Relaxed point defects in Zr5Zn3Cu16 (P-43m)

Each is one defect in a periodic cell, named by the atoms that it adds and removes. Nearby atoms may have rearranged, and its site needn't be the most stable one. Unless it was free, the lattice is the bulk crystal's, which may come from another functional.

One Zr vacancy (Cu32Zn6Zr9, net moment 3 μB), relaxed in r2SCAN:
47
Lattice="-6.9545 -6.9545 0 0 6.9545 6.9545 -6.9545 0 -6.9545" pbc="T T T"
Zn -10.432 -3.447 -6.901
Zr -12.197 -5.272 -5.286
Zr -8.639 -1.691 -5.263
Cu -9.564 -4.354 -4.357
Cu -6.066 -0.871 -4.367
Cu -7.818 0.88 -4.368
Cu -11.303 -2.606 -4.348
Zn -10.433 -6.884 -3.458
Zn -13.837 -3.464 -3.49
Zn -7.012 -3.477 -3.477
Zn -10.432 -0.053 -3.507
Cu -11.301 -4.346 -2.608
Cu -9.564 -2.597 -2.599
Cu -7.837 -0.878 -2.633
Cu -6.074 0.883 -2.639
Zr -8.613 -5.269 -1.685
Zr -5.199 -1.774 -1.744
Zr -12.197 -1.667 -1.682
Zr -8.71 1.75 -1.749
Cu -7.816 -2.64 -0.895
Cu -2.59 -0.875 -0.874
Cu -9.606 -0.84 -0.901
Cu -4.325 0.881 -0.88
Cu -6.074 2.639 -0.883
Cu -7.818 4.368 -0.879
Cu -6.01 -4.419 -0.844
Zn -10.433 -3.495 -0.07
Zr -6.945 0.011 -0.01
Cu -0.035 -0.007 0.008
Cu -11.319 -0.843 0.844
Cu -9.606 0.901 0.84
Cu -7.818 -4.36 0.869
Cu -6.072 -2.633 0.877
Cu -4.318 -0.881 0.882
Cu -2.59 0.875 0.876
Cu -7.837 2.634 0.878
Cu -6.066 4.368 0.872
Zr -8.718 -1.722 1.723
Zr -5.199 1.745 1.774
Cu -6.072 -0.876 2.634
Cu -7.816 0.896 2.641
Cu -2.597 2.612 2.603
Cu -4.352 4.344 2.612
Cu -2.597 4.353 4.343
Cu -7.818 -0.868 4.361
Cu -6.01 0.845 4.42
Cu -4.31 2.549 4.406

One Cu vacancy (Cu31Zn6Zr10, net moment 6 μB), relaxed in r2SCAN:
47
Lattice="-6.9545 -6.9545 0 0 6.9545 6.9545 -6.9545 0 -6.9545" pbc="T T T"
Zr -12.144 -5.19 -5.19
Zr -8.706 -1.751 -5.174
Cu -9.536 -4.312 -4.312
Cu -11.266 -2.581 -4.312
Cu -6.081 -0.878 -4.336
Cu -7.832 0.874 -4.336
Cu -11.266 -4.312 -2.581
Cu -7.876 -0.922 -2.632
Cu -6.072 0.883 -2.621
Zr -8.706 -5.174 -1.751
Zr -12.129 -1.751 -1.751
Zr -5.238 -1.756 -1.756
Zr -8.711 1.717 -1.756
Cu -6.081 -4.336 -0.878
Cu -7.876 -2.632 -0.922
Cu -9.587 -0.922 -0.922
Cu -2.621 -0.879 -0.879
Cu -11.29 0.874 -0.878
Cu -4.335 0.883 -0.887
Cu -6.072 2.619 -0.887
Cu -7.833 4.334 -0.879
Zr -6.957 -0.003 -0.003
Zn -3.475 3.479 0.026
Cu -7.832 -4.336 0.874
Cu -6.072 -2.621 0.883
Cu -11.29 -0.878 0.874
Cu -4.335 -0.887 0.883
Cu -9.575 0.883 0.883
Cu -2.618 0.878 0.878
Cu -7.842 2.619 0.883
Cu -6.076 4.336 0.878
Zr -8.711 -1.756 1.717
Zr -5.21 1.744 1.744
Cu -6.072 -0.887 2.619
Cu -7.842 0.883 2.619
Cu -2.609 2.599 2.599
Cu -4.355 4.346 2.599
Zn -3.475 0.026 3.479
Zn -6.929 3.479 3.479
Zn -0.018 3.485 3.485
Zn -3.469 6.936 3.485
Cu -7.833 -0.879 4.334
Cu -6.076 0.878 4.336
Cu -4.355 2.599 4.346
Cu -2.605 4.35 4.35
Zn -3.469 3.485 6.936
Zr -0.008 6.947 6.947

One Zn vacancy (Cu32Zn5Zr10, net moment 5.9 μB), relaxed in r2SCAN:
47
Lattice="-6.9545 -6.9545 0 0 6.9545 6.9545 -6.9545 0 -6.9545" pbc="T T T"
Zr -12.174 -5.112 -5.156
Zr -8.718 -1.745 -5.21
Cu -9.586 -4.308 -4.373
Cu -6.06 -0.867 -4.336
Cu -7.814 0.89 -4.344
Cu -11.304 -4.33 -2.624
Cu -9.586 -2.581 -2.646
Cu -7.832 -0.88 -2.626
Cu -6.061 0.888 -2.614
Zr -8.707 -5.194 -1.76
Zr -12.174 -1.798 -1.842
Zr -8.655 1.795 -1.794
Zr -5.192 -1.748 -1.715
Cu -6.064 -4.33 -0.872
Cu -7.836 -2.62 -0.881
Cu -9.574 -0.881 -0.892
Cu -2.602 -0.877 -0.869
Cu -11.275 0.884 -0.883
Cu -4.331 0.873 -0.872
Cu -6.061 2.615 -0.887
Cu -7.814 4.345 -0.889
Zn -10.435 -3.456 0.012
Zr -13.849 -0.004 0.004
Zr -6.982 -0.001 0.001
Cu -7.817 -4.337 0.881
Cu -6.037 -2.619 0.917
Cu -11.273 -0.873 0.873
Cu -4.317 -0.924 0.925
Cu -9.574 0.892 0.881
Cu -2.602 0.87 0.877
Cu -7.832 2.626 0.88
Cu -6.06 4.336 0.867
Zr -5.192 1.715 1.749
Zr -8.641 -1.793 1.793
Cu -6.037 -0.916 2.62
Cu -7.836 0.882 2.62
Cu -2.597 2.599 2.598
Cu -4.346 4.353 2.602
Zn -10.435 -0.012 3.456
Zn -3.47 0.027 3.482
Zn -6.93 3.488 3.467
Cu -0.048 3.478 3.477
Cu -7.817 -0.88 4.337
Cu -6.064 0.872 4.33
Cu -4.338 2.604 4.351
Cu -2.597 4.357 4.356
Zn -3.47 3.473 6.928
